Relaxed structures: F-43m ZnSe(110) on P63mc InN(11-20)

3 cells of ZnSe(110) on 2 of InN(11-20), with [001] along [0001]; the film is strained by +2.4% and +1.4% in the plane and −1.1% along its normal. The learned potential PET-MAD placed the film on the substrate, for up to three pairs of terminations. DFT then relaxed up to 6 Å on each side of the interface, with the rest of the substrate held and the rest of the film rigid, and the same atoms of each slab alone.

The interface (52 In, 52 N, 30 Se and 30 Zn atoms), relaxed in r2SCAN+rVV10:
164
Lattice="5.723 0 0 0 12.2644 0 0 0 56" pbc="T T F"
N 0.712 1.997 7.414
N 3.573 4.13 7.417
N 0.712 8.13 7.414
N 3.573 10.263 7.417
In 2.737 2.245 7.664
In 5.599 3.882 7.667
In 2.737 8.377 7.664
In 5.599 10.014 7.667
In 0.01 0.993 9.167
N 3.57 1.031 9.212
N 0.709 5.1 9.212
In 2.872 5.137 9.169
In 0.01 7.125 9.167
N 3.57 7.163 9.212
N 0.709 11.232 9.212
In 2.872 11.269 9.169
N 0.695 2.032 10.968
In 2.865 2.053 11.006
In 0.003 4.077 11.006
N 3.556 4.099 10.969
N 0.695 8.164 10.968
In 2.865 8.185 11.006
In 0.003 10.209 11.006
N 3.556 10.231 10.969
In 0.011 1.022 12.747
N 3.566 1.022 12.747
N 0.705 5.11 12.747
In 2.872 5.11 12.747
In 0.011 7.154 12.747
N 3.566 7.154 12.747
N 0.705 11.242 12.747
In 2.872 11.242 12.747
N 0.705 2.044 14.518
In 2.872 2.044 14.518
In 0.011 4.088 14.518
N 3.566 4.088 14.518
N 0.705 8.176 14.518
In 2.872 8.176 14.518
In 0.011 10.22 14.518
N 3.566 10.22 14.518
In 0.011 1.022 16.288
N 3.566 1.022 16.288
N 0.705 5.11 16.288
In 2.872 5.11 16.288
In 0.011 7.154 16.288
N 3.566 7.154 16.288
N 0.705 11.242 16.288
In 2.872 11.242 16.288
N 0.705 2.044 18.058
In 2.872 2.044 18.058
In 0.011 4.088 18.058
N 3.566 4.088 18.058
N 0.705 8.176 18.058
In 2.872 8.176 18.058
In 0.011 10.22 18.058
N 3.566 10.22 18.058
In 0.011 1.022 19.828
N 3.566 1.022 19.828
N 0.705 5.11 19.828
In 2.872 5.11 19.828
In 0.011 7.154 19.828
N 3.566 7.154 19.828
N 0.705 11.242 19.828
In 2.872 11.242 19.828
N 0.705 2.044 21.599
In 2.872 2.044 21.599
In 0.011 4.088 21.599
N 3.566 4.088 21.599
N 0.705 8.176 21.599
In 2.872 8.176 21.599
In 0.011 10.22 21.599
N 3.566 10.22 21.599
In 0.011 1.022 23.369
N 3.566 1.022 23.369
N 0.705 5.11 23.369
In 2.872 5.11 23.369
In 0.011 7.154 23.369
N 3.566 7.154 23.369
N 0.705 11.242 23.369
In 2.872 11.242 23.369
N 0.701 2.063 25.074
In 2.852 2.096 25.11
In 0.006 4.091 25.145
N 0.714 8.21 25.091
In 2.869 8.188 25.106
N 3.553 4.147 25.198
In 0.021 10.242 25.156
N 3.569 10.232 25.177
In 0.021 7.145 26.827
N 3.545 1.065 26.872
In 5.697 1.063 26.86
N 0.705 5.146 26.888
N 3.582 7.191 26.933
N 0.724 11.279 26.935
In 2.885 11.332 26.917
In 2.853 5.13 27.028
In 2.878 8.498 28.429
N 0.636 2.152 28.458
N 0.76 8.241 28.462
In 2.706 2.079 28.568
In 5.69 4.073 28.621
In 0.068 10.283 28.711
N 3.574 4.073 28.778
N 3.663 10.438 28.801
Zn 0.806 7.595 30.295
Zn 3.174 11.303 30.558
Zn 3.222 4.102 30.695
Se 1.1 5.325 30.764
Se 2.249 1.283 31.055
Se 1.267 9.844 31.07
Zn 0.179 1.333 32.468
Se 4.27 7.532 32.539
Se 4.427 3.456 32.684
Se 4.432 11.585 32.706
Zn 5.635 5.555 32.941
Zn 5.592 9.502 33.064
Se 1.463 1.411 34.617
Zn 2.909 3.39 34.635
Zn 2.953 7.522 34.615
Zn 2.908 11.693 34.632
Se 1.564 5.484 34.692
Se 1.589 9.573 34.746
Zn 0.052 1.398 36.624
Se 4.373 3.441 36.624
Zn 0.052 5.486 36.624
Se 4.373 7.53 36.624
Zn 0.052 9.574 36.624
Se 4.373 11.618 36.624
Se 1.512 1.397 38.598
Zn 2.913 3.442 38.599
Se 1.512 5.486 38.598
Zn 2.913 7.53 38.599
Se 1.512 9.574 38.598
Zn 2.913 11.618 38.599
Zn 0.052 1.398 40.573
Se 4.373 3.441 40.572
Zn 0.052 5.486 40.573
Se 4.373 7.53 40.572
Zn 0.052 9.574 40.573
Se 4.373 11.618 40.572
Se 1.512 1.397 42.546
Zn 2.913 3.442 42.547
Se 1.512 5.486 42.546
Zn 2.913 7.53 42.547
Se 1.512 9.574 42.546
Zn 2.913 11.618 42.547
Zn 0.043 1.404 44.497
Se 4.359 3.447 44.531
Zn 0.043 5.492 44.497
Se 4.359 7.535 44.531
Zn 0.043 9.58 44.497
Se 4.359 11.623 44.531
Se 1.515 1.407 46.48
Se 1.515 5.495 46.48
Se 1.515 9.583 46.48
Zn 2.918 3.452 46.557
Zn 2.918 7.54 46.557
Zn 2.918 11.628 46.557
Zn 5.359 1.408 47.977
Zn 5.359 5.497 47.977
Zn 5.359 9.585 47.977
Se 4.263 3.452 48.585
Se 4.263 7.54 48.585
Se 4.263 11.629 48.585

The strained slab of F-43m ZnSe(110) alone (30 Se and 30 Zn atoms), relaxed in r2SCAN+rVV10:
60
Lattice="5.723 0 0 0 12.2644 0 0 0 32" pbc="T T F"
Se 1.391 1.399 6.999
Se 1.391 5.487 6.999
Se 1.39 9.576 6.997
Zn 2.488 3.443 7.605
Zn 2.488 7.532 7.605
Zn 2.489 11.62 7.605
Zn 0.051 1.399 9.03
Zn 0.05 5.487 9.03
Zn 0.05 9.575 9.03
Se 4.369 3.442 9.106
Se 4.367 7.53 9.106
Se 4.369 11.618 9.106
Se 1.49 1.396 11.056
Zn 2.9 3.44 11.092
Se 1.49 5.484 11.056
Zn 2.9 7.528 11.093
Se 1.49 9.572 11.056
Zn 2.9 11.616 11.092
Zn 0.05 1.393 13.043
Se 4.372 3.436 13.042
Zn 0.05 5.481 13.043
Se 4.372 7.524 13.042
Zn 0.05 9.569 13.043
Se 4.372 11.613 13.042
Se 1.51 1.392 15.016
Zn 2.912 3.437 15.017
Se 1.51 5.48 15.016
Zn 2.912 7.525 15.017
Se 1.51 9.568 15.016
Zn 2.912 11.613 15.017
Zn 0.05 1.393 16.991
Se 4.372 3.436 16.99
Zn 0.05 5.481 16.991
Se 4.372 7.524 16.99
Zn 0.05 9.569 16.991
Se 4.372 11.613 16.99
Se 1.51 1.392 18.964
Zn 2.912 3.437 18.965
Se 1.51 5.48 18.964
Zn 2.912 7.525 18.965
Se 1.51 9.568 18.964
Zn 2.912 11.613 18.965
Zn 0.041 1.399 20.915
Se 4.357 3.442 20.949
Zn 0.041 5.487 20.915
Se 4.357 7.53 20.949
Zn 0.041 9.575 20.915
Se 4.357 11.618 20.949
Se 1.514 1.402 22.898
Se 1.514 5.49 22.898
Se 1.514 9.578 22.898
Zn 2.916 3.447 22.975
Zn 2.916 7.535 22.975
Zn 2.916 11.623 22.975
Zn 5.358 1.403 24.395
Zn 5.358 5.491 24.395
Zn 5.358 9.579 24.395
Se 4.262 3.447 25.003
Se 4.262 7.535 25.003
Se 4.262 11.623 25.003
